Relaxed crystal structures

Al4(P2S6)3 (C2), relaxed in r2SCAN+rVV10:
{"group": "C2", "cell": {"a": 17.568, "b": 10.145, "c": 6.71, "beta": 106.98}, "sites": [["Al", "2a", 0, 0, 0], ["Al", "2a", 0, 0.3489, 0], ["Al", "4c", 0.1741, 0.5221, 0.0011], ["P", "4c", 0.0151, 0.6827, 0.1688], ["P", "4c", 0.1462, 0.1756, 0.8324], ["P", "4c", 0.1882, 0.1874, 0.1695], ["S", "4c", 0.0801, 0.8466, 0.2536], ["S", "4c", 0.0773, 0.0158, 0.7555], ["S", "4c", 0.0784, 0.1772, 0.2327], ["S", "4c", 0.0854, 0.5126, 0.2326], ["S", "4c", 0.0869, 0.6712, 0.7556], ["S", "4c", 0.0859, 0.3554, 0.7674], ["S", "4c", 0.246, 0.3583, 0.247], ["S", "4c", 0.2466, 0.1781, 0.7477], ["S", "4c", 0.2485, 0.5214, 0.7483]]}

AlPS4 (P21/c), relaxed in r2SCAN+rVV10:
{"group": "P2_1/c", "cell": {"a": 8.804, "b": 8.548, "c": 11.318, "beta": 136.79}, "sites": [["Al", "4e", 0.1162, 0.2827, 0.1442], ["P", "4e", 0.8796, 0.5281, 0.1211], ["S", "4e", 0.757, 0.3207, 0.9884], ["S", "4e", 0.216, 0.5106, 0.2878], ["S", "4e", 0.7518, 0.7241, 0.9684], ["S", "4e", 0.2243, 0.0417, 0.2647]]}

AlPS4 (C2/m), no spin, relaxed in r2SCAN+rVV10:
{"group": "C2/m", "cell": {"a": 10.889, "b": 7.295, "c": 6.139, "beta": 91.38}, "sites": [["Al", "4g", 0, 0.2569, 0], ["P", "4i", 0.2984, 0, 0.1598], ["S", "4i", 0.107, 0, 0.1916], ["S", "4i", 0.3685, 0, 0.8485], ["S", "8j", 0.3671, 0.2318, 0.2966]]}

LiAlP2S6 (C2), relaxed in r2SCAN+rVV10:
{"group": "C2", "cell": {"a": 5.924, "b": 10.267, "c": 6.733, "beta": 106.85}, "sites": [["Al", "2a", 0, 0.333, 0], ["Li", "2a", 0, 0.6672, 0], ["P", "4c", 0.0562, 0.0002, 0.1684], ["S", "4c", 0.7489, 0.9883, 0.2449], ["S", "4c", 0.2293, 0.172, 0.2464], ["S", "4c", 0.2647, 0.8399, 0.2444]]}

CaCdP2S6 (C2), relaxed in r2SCAN+rVV10:
{"group": "C2", "cell": {"a": 6.338, "b": 10.985, "c": 6.912, "beta": 107.3}, "sites": [["Cd", "2a", 0, 0.333, 0], ["Ca", "2a", 0, 0.6677, 0], ["P", "4c", 0.0547, 0.0003, 0.1694], ["S", "4c", 0.7749, 0.9937, 0.2547], ["S", "4c", 0.2265, 0.1569, 0.2582], ["S", "4c", 0.2462, 0.8504, 0.2579]]}

MgCdP2S6 (C2), relaxed in r2SCAN+rVV10:
{"group": "C2", "cell": {"a": 6.132, "b": 10.622, "c": 6.847, "beta": 107.07}, "sites": [["Cd", "2a", 0, 0.333, 0], ["Mg", "2a", 0, 0.6676, 0], ["P", "4c", 0.0555, 0.0002, 0.1692], ["S", "4c", 0.7633, 0.008, 0.2512], ["S", "4c", 0.2533, 0.1557, 0.2531], ["S", "4c", 0.2304, 0.8373, 0.254]]}

NaAlP2S6 (C2), relaxed in r2SCAN+rVV10:
{"group": "C2", "cell": {"a": 6.064, "b": 10.515, "c": 6.782, "beta": 106.66}, "sites": [["Al", "2a", 0, 0.333, 0], ["Na", "2a", 0, 0.6667, 0], ["P", "4c", 0.0546, 0.0002, 0.1685], ["S", "4c", 0.7579, 0.9768, 0.2489], ["S", "4c", 0.2063, 0.1726, 0.2509], ["S", "4c", 0.2756, 0.8505, 0.248]]}

NaYP2S6 (C2), relaxed in r2SCAN+rVV10:
{"group": "C2", "cell": {"a": 6.432, "b": 11.146, "c": 6.894, "beta": 107.41}, "sites": [["Y", "2a", 0, 0.333, 0], ["Na", "2a", 0, 0.6674, 0], ["P", "4c", 0.0539, 0.0005, 0.1686], ["S", "4c", 0.7782, 0.9917, 0.2536], ["S", "4c", 0.2195, 0.1558, 0.2583], ["S", "4c", 0.2461, 0.8538, 0.2563]]}

NaLuP2S6 (C2), relaxed in r2SCAN+rVV10:
{"group": "C2", "cell": {"a": 6.357, "b": 11.014, "c": 6.88, "beta": 107.21}, "sites": [["Lu", "2a", 0, 0.333, 0], ["Na", "2a", 0, 0.6674, 0], ["P", "4c", 0.0539, 0.0005, 0.1684], ["S", "4c", 0.7746, 0.9881, 0.2532], ["S", "4c", 0.2158, 0.1594, 0.2574], ["S", "4c", 0.2528, 0.8537, 0.2553]]}

Na3Lu2In(P2S6)3 (C2), no spin, relaxed in r2SCAN+rVV10:
{"group": "C2", "cell": {"a": 18.948, "b": 10.947, "c": 6.886, "beta": 107.1}, "sites": [["In", "2a", 0, 0.333, 0], ["Lu", "4c", 0.3339, 0.3331, 0.0058], ["Na", "2a", 0, 0.6678, 0], ["Na", "4c", 0.3331, 0.6674, -0.0001], ["P", "4c", 0.0184, 0.0052, 0.1687], ["P", "4c", 0.3535, -0.0025, 0.1684], ["P", "4c", 0.6821, -0.0012, 0.169], ["S", "4c", 0.2592, 0.9854, 0.251], ["S", "4c", 0.5886, 0.9884, 0.2547], ["S", "4c", 0.925, 0.9915, 0.2551], ["S", "4c", 0.0738, 0.1639, 0.258], ["S", "4c", 0.4071, 0.1577, 0.2591], ["S", "4c", 0.7363, 0.1591, 0.2554], ["S", "4c", 0.0849, 0.857, 0.2531], ["S", "4c", 0.419, 0.8488, 0.2561], ["S", "4c", 0.7496, 0.8521, 0.2576]]}

NaLuP2S6 (R3), no spin, relaxed in r2SCAN+rVV10:
{"group": "R3", "cell": {"a": 6.354, "c": 19.528}, "sites": [["Lu", "3a", 0, 0, 0.3333], ["Na", "3a", 0, 0, 0.6721], ["P", "3a", 0, 0, 0.0586], ["P", "3a", 0, 0, 0.9453], ["S", "9b", 0.2898, 0.3213, 0.0879], ["S", "9b", 0.0163, 0.3145, 0.9161]]}

Na3LuY2(P2S6)3 (P1), relaxed in r2SCAN+rVV10:
{"group": "P1", "cell": {"a": 11.09, "b": 11.091, "c": 7.474, "alpha": 104.32, "beta": 104.31, "gamma": 120}, "sites": [["Lu", "1a", 0.3303, 0.33, 0.9913], ["Y", "1a", 0.6633, 0.9965, 0.9894], ["Y", "1a", 0.9952, 0.662, 0.9859], ["Na", "1a", 0.3399, 0.0062, 0.0199], ["Na", "1a", 0.6726, 0.6726, 0.019], ["Na", "1a", 0.0066, 0.34, 0.0195], ["P", "1a", 0.0589, 0.0587, 0.1703], ["P", "1a", 0.39, 0.7211, 0.1705], ["P", "1a", 0.7214, 0.3902, 0.1702], ["P", "1a", 0.9459, 0.9455, 0.8292], ["P", "1a", 0.2762, 0.6067, 0.8294], ["P", "1a", 0.6072, 0.2767, 0.8292], ["S", "1a", 0.2903, 0.2053, 0.2577], ["S", "1a", 0.6214, 0.8685, 0.26], ["S", "1a", 0.9527, 0.5366, 0.2592], ["S", "1a", 0.9717, 0.1731, 0.2598], ["S", "1a", 0.3026, 0.8354, 0.2595], ["S", "1a", 0.6328, 0.5038, 0.2577], ["S", "1a", 1.0033, 0.8866, 0.259], ["S", "1a", 0.3349, 0.5481, 0.258], ["S", "1a", 0.6671, 0.2186, 0.2599], ["S", "1a", 0.0229, 0.1206, 0.744], ["S", "1a", 0.3502, 0.7793, 0.7399], ["S", "1a", 0.6814, 0.4493, 0.7397], ["S", "1a", 0.7137, 0.8171, 0.7401], ["S", "1a", 0.0439, 0.4787, 0.7398], ["S", "1a", 0.3754, 0.1501, 0.7439], ["S", "1a", 0.0143, 0.8116, 0.7395], ["S", "1a", 0.3457, 0.4728, 0.7443], ["S", "1a", 0.6761, 0.1432, 0.7398]]}

Na4Lu3In(P2S6)4 (R3), relaxed in r2SCAN+rVV10:
{"group": "R3", "cell": {"a": 12.648, "c": 19.552}, "sites": [["In", "3a", 0, 0, 0.3336], ["Lu", "9b", 0.3328, 0.1662, -0.0004], ["Na", "3a", 0, 0, 0.672], ["Na", "9b", 0.1675, 0.3353, 0.0065], ["P", "3a", 0, 0, 0.0584], ["P", "3a", 0, 0, 0.9452], ["P", "9b", 0.4984, -0.0033, 0.0591], ["P", "9b", 0.498, -0.0042, 0.9455], ["S", "9b", 0.8544, 0.839, 0.0878], ["S", "9b", 0.3527, 0.8361, 0.0891], ["S", "9b", 0.857, 0.34, 0.0875], ["S", "9b", 0.354, 0.3391, 0.088], ["S", "9b", 0.9933, 0.8428, 0.9159], ["S", "9b", 0.4917, 0.8387, 0.9162], ["S", "9b", 0.9947, 0.3437, 0.9161], ["S", "9b", 0.4905, 0.3442, 0.9163]]}

Na3LuY2(P2S6)3 (P-1), relaxed in r2SCAN+rVV10:
{"group": "P-1", "cell": {"a": 20.474, "b": 7.054, "c": 9.109, "alpha": 87.45, "beta": 87.74, "gamma": 88}, "sites": [["Na", "2i", 0.011, 0.1007, 0.2284], ["Na", "2i", 0.3462, 0.1022, 0.229], ["Na", "2i", 0.6776, 0.1054, 0.2287], ["Y", "2i", 0.1597, 0.6198, 0.2484], ["Lu", "2i", 0.4907, 0.6191, 0.2434], ["Y", "2i", 0.8252, 0.6194, 0.2479], ["P", "2i", 0.0495, 0.5392, 0.5301], ["P", "2i", 0.3851, 0.538, 0.5264], ["P", "2i", 0.7146, 0.5387, 0.5294], ["P", "2i", 0.1449, 0.8907, 0.9359], ["P", "2i", 0.4775, 0.8916, 0.9348], ["P", "2i", 0.8103, 0.8907, 0.9353], ["S", "2i", 0.0479, 0.5315, 0.7521], ["S", "2i", 0.3853, 0.5296, 0.7486], ["S", "2i", 0.714, 0.532, 0.7514], ["S", "2i", 0.0657, 0.7943, 0.4323], ["S", "2i", 0.401, 0.7929, 0.4279], ["S", "2i", 0.7308, 0.7934, 0.431], ["S", "2i", 0.0675, 0.7984, 0.0604], ["S", "2i", 0.4004, 0.7966, 0.0597], ["S", "2i", 0.7329, 0.799, 0.0605], ["S", "2i", 0.1117, 0.3336, 0.4508], ["S", "2i", 0.446, 0.3343, 0.4419], ["S", "2i", 0.7763, 0.3324, 0.4491], ["S", "2i", 0.1183, 0.3184, 0.062], ["S", "2i", 0.4517, 0.3201, 0.0615], ["S", "2i", 0.7838, 0.3191, 0.0611], ["S", "2i", 0.1244, 0.0148, 0.7399], ["S", "2i", 0.4571, 0.0223, 0.741], ["S", "2i", 0.7895, 0.0151, 0.7395]]}

Na3LuY2(P2S6)3 (P21), relaxed in r2SCAN+rVV10:
{"group": "P2_1", "cell": {"a": 19.23, "b": 7.178, "c": 9.257, "beta": 87.95}, "sites": [["Lu", "2a", 0.0709, 0.6232, -0.0033], ["Y", "2a", 0.4045, 0.6214, -0.0023], ["Y", "2a", 0.7388, 0.621, -0.0026], ["Na", "2a", 0.1024, 0.381, 0.4935], ["Na", "2a", 0.4349, 0.3823, 0.4914], ["Na", "2a", 0.7697, 0.3807, 0.4902], ["P", "2a", 0.0591, 0.8895, 0.6879], ["P", "2a", 0.3933, 0.8893, 0.6857], ["P", "2a", 0.7283, 0.8891, 0.6859], ["P", "2a", 0.1073, 0.1092, 0.8187], ["P", "2a", 0.4411, 0.11, 0.8169], ["P", "2a", 0.7765, 0.109, 0.8171], ["S", "2a", 0.3105, 0.8122, 0.8203], ["S", "2a", 0.6452, 0.8133, 0.8204], ["S", "2a", 0.9773, 0.8145, 0.8258], ["S", "2a", 0.1967, 0.1963, 0.7247], ["S", "2a", 0.5308, 0.1968, 0.7239], ["S", "2a", 0.8663, 0.1954, 0.725], ["S", "2a", 0.0309, 0.308, 0.8303], ["S", "2a", 0.3644, 0.3077, 0.8259], ["S", "2a", 0.6994, 0.3061, 0.8264], ["S", "2a", 0.1284, 0.6808, 0.7027], ["S", "2a", 0.4634, 0.6824, 0.6995], ["S", "2a", 0.7977, 0.6808, 0.6995], ["S", "2a", 0.0396, 0.0008, 0.4998], ["S", "2a", 0.3733, 0.0007, 0.4979], ["S", "2a", 0.7086, 0.0005, 0.4978], ["S", "2a", 0.1247, -0.0163, 0.0139], ["S", "2a", 0.458, -0.0106, 0.0139], ["S", "2a", 0.7944, -0.0117, 0.0134]]}

NaYP2S6 (P21), no spin, relaxed in r2SCAN+rVV10:
{"group": "P2_1", "cell": {"a": 6.427, "b": 7.216, "c": 9.24, "beta": 87.94}, "sites": [["Y", "2a", 0.2142, 0.621, 0.9971], ["Na", "2a", 0.3049, 0.381, 0.4921], ["P", "2a", 0.1813, 0.8894, 0.6855], ["P", "2a", 0.3245, 0.1086, 0.817], ["S", "2a", 0.9335, 0.8133, 0.8205], ["S", "2a", 0.5928, 0.1951, 0.7239], ["S", "2a", 0.0955, 0.3058, 0.826], ["S", "2a", 0.3897, 0.6824, 0.6994], ["S", "2a", 0.1226, 0.0001, 0.4972], ["S", "2a", 0.3749, 0.9879, 0.0141]]}
